Relaxed surfaces of CaNdAlO4 (Pnma)

Miller indices refer to the conventional cell with roughly a = 11.6 Å, b = 6.7 Å, c = 5.2 Å. A slab's termination, or an adsorbate's site, needn't be the most stable one. Unless it was free, the lattice is the bulk crystal's, which may come from another functional.

A (121) slab (12 Al, 12 Ca, 12 Nd and 48 O atoms), relaxed in r2SCAN with the first 30 atoms held:
84
Lattice="12.4877 0 0 4.4253 11.8988 0 0 0 23.5992" pbc="T T F"
O 14.348 11.671 10.329
O 12.204 3.61 10.515
O 6.892 0.482 10.818
O 8.435 11.548 10.83
O 0.433 0.975 11.081
Nd 14.23 4.84 11.166
O 5.891 9.384 11.228
Nd 16.353 10.776 11.221
O 8.89 7.969 11.337
O 15.348 8.529 11.333
Al 8.244 6.311 11.357
Al 5.426 0.27 11.733
O 12.466 9.261 11.729
Ca 2.607 1.353 11.8
Ca 8.851 1.353 11.8
Ca 4.819 7.302 11.8
Ca 11.063 7.302 11.8
Al 12.275 2.436 11.866
O 9.661 5.343 11.87
Al 13.883 8.293 12.243
O 6.778 6.075 12.266
O 13.237 6.635 12.262
Nd 5.774 3.828 12.378
O 3.747 5.22 12.371
Nd 7.897 9.764 12.434
O 4.781 1.73 12.518
O 10.809 2.224 12.781
O 1.204 3.057 12.769
O 9.923 10.994 13.084
O 7.779 2.934 13.27
O 4.312 4.386 7.786
O 8.362 0.394 8.176
O 4.651 1.513 8.361
O 11.004 2.108 8.425
O 13.251 8.609 8.512
O 7.299 9.203 8.626
Nd 8.519 11.22 8.617
Nd 5.96 5.49 8.659
O 10.233 9.94 8.772
Al 4.114 3.089 8.942
Al 9.714 1.111 9.022
Ca 6.825 1.818 9.006
Al 12.738 7.056 8.957
Ca 9.191 7.965 9.043
Ca 15.441 8.177 9.003
Ca 13.052 2.079 9.058
O 4.379 9.974 9.067
O 14.12 6.134 9.278
O 11.141 6.63 9.39
O 5.096 7.354 9.472
Al 5.792 9.035 9.472
Nd 12.36 10.481 9.528
O 8.181 5.848 9.595
Nd 10.163 4.292 9.741
O 8.824 2.499 9.877
O 2.629 2.898 9.898
O 5.564 3.663 9.983
O 4.075 10.942 13.616
O 8.878 0.207 13.722
O 7.01 11.706 13.701
Nd 11.964 10.312 13.858
O 13.946 8.757 14.004
Nd 9.766 4.123 14.071
Al 3.847 5.57 14.128
O 4.543 7.25 14.128
O 10.985 7.974 14.209
O 8.006 8.47 14.321
Ca 4.649 0.627 14.541
O 5.26 4.631 14.532
Ca 10.876 0.887 14.594
Al 7.988 1.595 14.577
Ca 6.686 6.427 14.596
Ca 12.936 6.64 14.557
Al 9.388 7.548 14.643
Al 5.525 11.515 14.657
O 11.894 4.664 14.828
Nd 3.679 9.114 14.94
Nd 13.608 3.385 14.983
O 2.34 5.402 14.973
O 8.876 5.995 15.087
O 6.697 0.598 15.174
O 0.563 1.193 15.238
O 9.34 2.311 15.423
O 5.327 10.218 15.813

A (121) slab with OH added as an adsorbate (12 Al, 12 Ca, 1 H, 12 Nd and 49 O atoms, net moment 1 μB), relaxed in r2SCAN with the first 52 atoms held:
86
Lattice="12.4877 0 0 4.4253 11.8988 0 0 0 23.5992" pbc="T T F"
O 4.312 4.386 6.536
O 8.362 0.394 6.926
O 4.651 1.513 7.111
O 11.004 2.108 7.175
O 13.251 8.609 7.262
Nd 5.96 5.49 7.409
O 7.299 9.203 7.376
Nd 8.519 11.22 7.367
O 10.233 9.94 7.522
Al 4.114 3.089 7.692
Al 12.738 7.056 7.707
Al 9.714 1.111 7.772
Ca 6.825 1.818 7.756
Ca 13.052 2.079 7.808
Ca 9.191 7.965 7.793
Ca 15.441 8.177 7.753
O 4.379 9.974 7.817
O 14.12 6.134 8.028
O 11.141 6.63 8.14
O 5.096 7.354 8.222
Al 5.792 9.035 8.222
O 8.181 5.848 8.345
Nd 12.36 10.481 8.278
Nd 10.163 4.292 8.491
O 8.824 2.499 8.627
O 2.629 2.898 8.648
O 5.564 3.663 8.733
O 14.348 11.671 9.079
O 12.204 3.61 9.265
O 6.892 0.482 9.568
O 8.435 11.548 9.58
O 0.433 0.975 9.831
Nd 14.23 4.84 9.916
O 5.891 9.384 9.978
Nd 16.353 10.776 9.971
Al 8.244 6.311 10.107
O 8.89 7.969 10.087
O 15.348 8.529 10.083
Al 5.426 0.27 10.483
Ca 2.607 1.353 10.55
Ca 8.851 1.353 10.55
Ca 4.819 7.302 10.55
Ca 11.063 7.302 10.55
O 12.466 9.261 10.479
Al 12.275 2.436 10.616
O 9.661 5.343 10.62
O 6.778 6.075 11.016
O 13.237 6.635 11.012
Al 13.883 8.293 10.993
Nd 5.774 3.828 11.128
O 3.747 5.22 11.121
Nd 7.897 9.764 11.184
O 4.763 1.685 11.339
O 10.814 2.309 11.518
O 1.238 3.024 11.478
O 9.917 10.938 11.76
O 7.683 2.719 12.087
O 4.072 10.931 12.374
O 8.857 0.11 12.514
O 6.99 11.697 12.477
O 11.015 7.799 12.697
Nd 9.717 4.234 12.842
O 13.955 8.719 12.774
Nd 11.834 10.163 12.766
Al 3.867 5.577 12.881
O 4.536 7.27 12.88
O 8.019 8.456 13.029
Ca 4.635 0.52 13.303
Ca 10.854 0.902 13.291
O 5.31 4.671 13.258
Ca 6.775 6.529 13.331
Ca 12.881 6.609 13.277
Al 7.952 1.451 13.355
Al 5.501 11.521 13.406
O 11.856 4.592 13.557
Al 9.53 7.796 13.641
Nd 13.612 3.368 13.696
O 2.35 5.369 13.707
Nd 3.611 9.099 13.667
O 8.964 6.135 13.903
O 6.673 0.476 14.004
O 0.529 1.187 13.992
O 9.276 2.309 14.154
O 5.275 10.24 14.594
O 10.281 9.058 14.721
H 9.787 9.491 15.42

A (121) slab with OH added as an adsorbate (12 Al, 12 Ca, 1 H, 12 Nd and 49 O atoms, net moment 1 μB), relaxed in r2SCAN with the first 52 atoms held:
86
Lattice="12.4877 0 0 4.4253 11.8988 0 0 0 23.5992" pbc="T T F"
O 4.312 4.386 6.536
O 8.362 0.394 6.926
O 4.651 1.513 7.111
O 11.004 2.108 7.175
O 13.251 8.609 7.262
Nd 5.96 5.49 7.409
O 7.299 9.203 7.376
Nd 8.519 11.22 7.367
O 10.233 9.94 7.522
Al 4.114 3.089 7.692
Al 12.738 7.056 7.707
Al 9.714 1.111 7.772
Ca 6.825 1.818 7.756
Ca 13.052 2.079 7.808
Ca 9.191 7.965 7.793
Ca 15.441 8.177 7.753
O 4.379 9.974 7.817
O 14.12 6.134 8.028
O 11.141 6.63 8.14
O 5.096 7.354 8.222
Al 5.792 9.035 8.222
O 8.181 5.848 8.345
Nd 12.36 10.481 8.278
Nd 10.163 4.292 8.491
O 8.824 2.499 8.627
O 2.629 2.898 8.648
O 5.564 3.663 8.733
O 14.348 11.671 9.079
O 12.204 3.61 9.265
O 6.892 0.482 9.568
O 8.435 11.548 9.58
O 0.433 0.975 9.831
Nd 14.23 4.84 9.916
O 5.891 9.384 9.978
Nd 16.353 10.776 9.971
Al 8.244 6.311 10.107
O 8.89 7.969 10.087
O 15.348 8.529 10.083
Al 5.426 0.27 10.483
Ca 2.607 1.353 10.55
Ca 8.851 1.353 10.55
Ca 4.819 7.302 10.55
Ca 11.063 7.302 10.55
O 12.466 9.261 10.479
Al 12.275 2.436 10.616
O 9.661 5.343 10.62
O 6.778 6.075 11.016
O 13.237 6.635 11.012
Al 13.883 8.293 10.993
Nd 5.774 3.828 11.128
O 3.747 5.22 11.121
Nd 7.897 9.764 11.184
O 4.775 1.701 11.278
O 10.816 2.264 11.506
O 1.236 3.008 11.482
O 9.901 10.901 11.716
O 7.666 2.697 12.077
O 4.091 10.84 12.386
O 6.968 11.638 12.429
O 8.92 0.116 12.458
Nd 11.878 10.29 12.624
O 13.961 8.729 12.767
Nd 9.799 4.08 12.865
Al 3.829 5.583 12.872
O 4.52 7.289 12.879
O 10.962 7.952 12.952
O 7.972 8.47 13.112
Ca 10.848 0.877 13.313
Al 7.971 1.446 13.345
O 5.271 4.694 13.29
Ca 6.688 6.433 13.346
Ca 12.873 6.532 13.299
Ca 4.567 0.713 13.367
Al 9.365 7.538 13.386
Al 5.509 11.491 13.353
O 11.906 4.562 13.564
Nd 1.317 3.265 13.742
O 2.316 5.46 13.698
Nd 3.541 9.065 13.661
O 8.864 5.974 13.808
O 6.71 0.383 13.903
O 0.499 1.089 14.025
O 3.524 2.558 14.144
H 4.202 3.259 14.124
O 9.305 2.23 14.177
O 5.257 10.341 14.707

A (121) slab with OH added as an adsorbate (12 Al, 12 Ca, 1 H, 12 Nd and 49 O atoms, net moment 1 μB), relaxed in r2SCAN with the first 52 atoms held:
86
Lattice="12.4877 0 0 4.4253 11.8988 0 0 0 23.5992" pbc="T T F"
O 4.312 4.386 6.536
O 8.362 0.394 6.926
O 4.651 1.513 7.111
O 11.004 2.108 7.175
O 13.251 8.609 7.262
Nd 5.96 5.49 7.409
O 7.299 9.203 7.376
Nd 8.519 11.22 7.367
O 10.233 9.94 7.522
Al 4.114 3.089 7.692
Al 12.738 7.056 7.707
Al 9.714 1.111 7.772
Ca 6.825 1.818 7.756
Ca 13.052 2.079 7.808
Ca 9.191 7.965 7.793
Ca 15.441 8.177 7.753
O 4.379 9.974 7.817
O 14.12 6.134 8.028
O 11.141 6.63 8.14
O 5.096 7.354 8.222
Al 5.792 9.035 8.222
O 8.181 5.848 8.345
Nd 12.36 10.481 8.278
Nd 10.163 4.292 8.491
O 8.824 2.499 8.627
O 2.629 2.898 8.648
O 5.564 3.663 8.733
O 14.348 11.671 9.079
O 12.204 3.61 9.265
O 6.892 0.482 9.568
O 8.435 11.548 9.58
O 0.433 0.975 9.831
Nd 14.23 4.84 9.916
O 5.891 9.384 9.978
Nd 16.353 10.776 9.971
Al 8.244 6.311 10.107
O 8.89 7.969 10.087
O 15.348 8.529 10.083
Al 5.426 0.27 10.483
Ca 2.607 1.353 10.55
Ca 8.851 1.353 10.55
Ca 4.819 7.302 10.55
Ca 11.063 7.302 10.55
O 12.466 9.261 10.479
Al 12.275 2.436 10.616
O 9.661 5.343 10.62
O 6.778 6.075 11.016
O 13.237 6.635 11.012
Al 13.883 8.293 10.993
Nd 5.774 3.828 11.128
O 3.747 5.22 11.121
Nd 7.897 9.764 11.184
O 4.784 1.699 11.32
O 10.831 2.274 11.522
O 1.234 3.05 11.475
O 9.925 10.91 11.732
O 7.695 2.688 12.113
O 8.965 0.103 12.434
O 16.298 10.703 12.397
O 7.024 11.724 12.361
Nd 11.933 10.282 12.615
O 13.916 8.688 12.771
Nd 9.737 4.031 12.854
Al 3.847 5.576 12.874
O 4.543 7.256 12.877
O 10.961 7.943 12.953
O 7.982 8.453 13.103
Ca 10.973 0.804 13.311
O 5.259 4.643 13.279
Ca 6.684 6.422 13.332
Ca 12.872 6.618 13.287
Ca 4.708 0.563 13.357
Al 8.056 1.41 13.361
Al 9.366 7.513 13.379
O 11.868 4.632 13.561
Nd 13.644 3.427 13.689
O 2.343 5.482 13.737
Nd 3.502 8.982 13.725
O 8.86 5.952 13.815
Al 6.064 11.817 13.827
O 6.807 0.342 13.946
O 0.571 1.288 13.993
O 9.394 2.184 14.188
O 5.127 10.409 14.366
O 3.039 0.28 14.937
H 2.904 0.296 15.883

A (121) slab (12 Al, 12 Ca, 12 Nd and 48 O atoms), relaxed in r2SCAN with the first 52 atoms held:
84
Lattice="12.4877 0 0 4.4253 11.8988 0 0 0 23.5992" pbc="T T F"
O 4.312 4.386 6.536
O 8.362 0.394 6.926
O 4.651 1.513 7.111
O 11.004 2.108 7.175
O 13.251 8.609 7.262
Nd 5.96 5.49 7.409
O 7.299 9.203 7.376
Nd 8.519 11.22 7.367
O 10.233 9.94 7.522
Al 4.114 3.089 7.692
Al 12.738 7.056 7.707
Al 9.714 1.111 7.772
Ca 6.825 1.818 7.756
Ca 13.052 2.079 7.808
Ca 9.191 7.965 7.793
Ca 15.441 8.177 7.753
O 4.379 9.974 7.817
O 14.12 6.134 8.028
O 11.141 6.63 8.14
O 5.096 7.354 8.222
Al 5.792 9.035 8.222
O 8.181 5.848 8.345
Nd 12.36 10.481 8.278
Nd 10.163 4.292 8.491
O 8.824 2.499 8.627
O 2.629 2.898 8.648
O 5.564 3.663 8.733
O 14.348 11.671 9.079
O 12.204 3.61 9.265
O 6.892 0.482 9.568
O 8.435 11.548 9.58
O 0.433 0.975 9.831
Nd 14.23 4.84 9.916
O 5.891 9.384 9.978
Nd 16.353 10.776 9.971
Al 8.244 6.311 10.107
O 8.89 7.969 10.087
O 15.348 8.529 10.083
Al 5.426 0.27 10.483
Ca 2.607 1.353 10.55
Ca 8.851 1.353 10.55
Ca 4.819 7.302 10.55
Ca 11.063 7.302 10.55
O 12.466 9.261 10.479
Al 12.275 2.436 10.616
O 9.661 5.343 10.62
O 6.778 6.075 11.016
O 13.237 6.635 11.012
Al 13.883 8.293 10.993
Nd 5.774 3.828 11.128
O 3.747 5.22 11.121
Nd 7.897 9.764 11.184
O 4.763 1.681 11.339
O 10.823 2.29 11.521
O 1.235 3.03 11.478
O 9.919 10.915 11.737
O 7.672 2.686 12.084
O 4.095 10.928 12.365
O 8.937 0.118 12.457
O 7.03 11.672 12.479
Nd 11.952 10.262 12.616
Nd 9.714 4.058 12.845
O 13.938 8.725 12.76
Al 3.843 5.565 12.876
O 4.524 7.251 12.88
O 10.98 7.933 12.953
O 8.009 8.457 13.076
Ca 4.673 0.528 13.294
Ca 10.903 0.867 13.314
O 5.272 4.645 13.27
Ca 12.916 6.609 13.292
Al 8.002 1.431 13.359
Ca 6.669 6.456 13.355
Al 9.381 7.512 13.377
Al 5.539 11.488 13.42
O 11.855 4.62 13.546
Nd 13.595 3.364 13.699
O 2.33 5.373 13.709
Nd 3.658 9.114 13.692
O 8.854 5.963 13.82
O 6.741 0.37 13.941
O 0.578 1.176 13.978
O 9.332 2.221 14.186
O 5.314 10.201 14.581
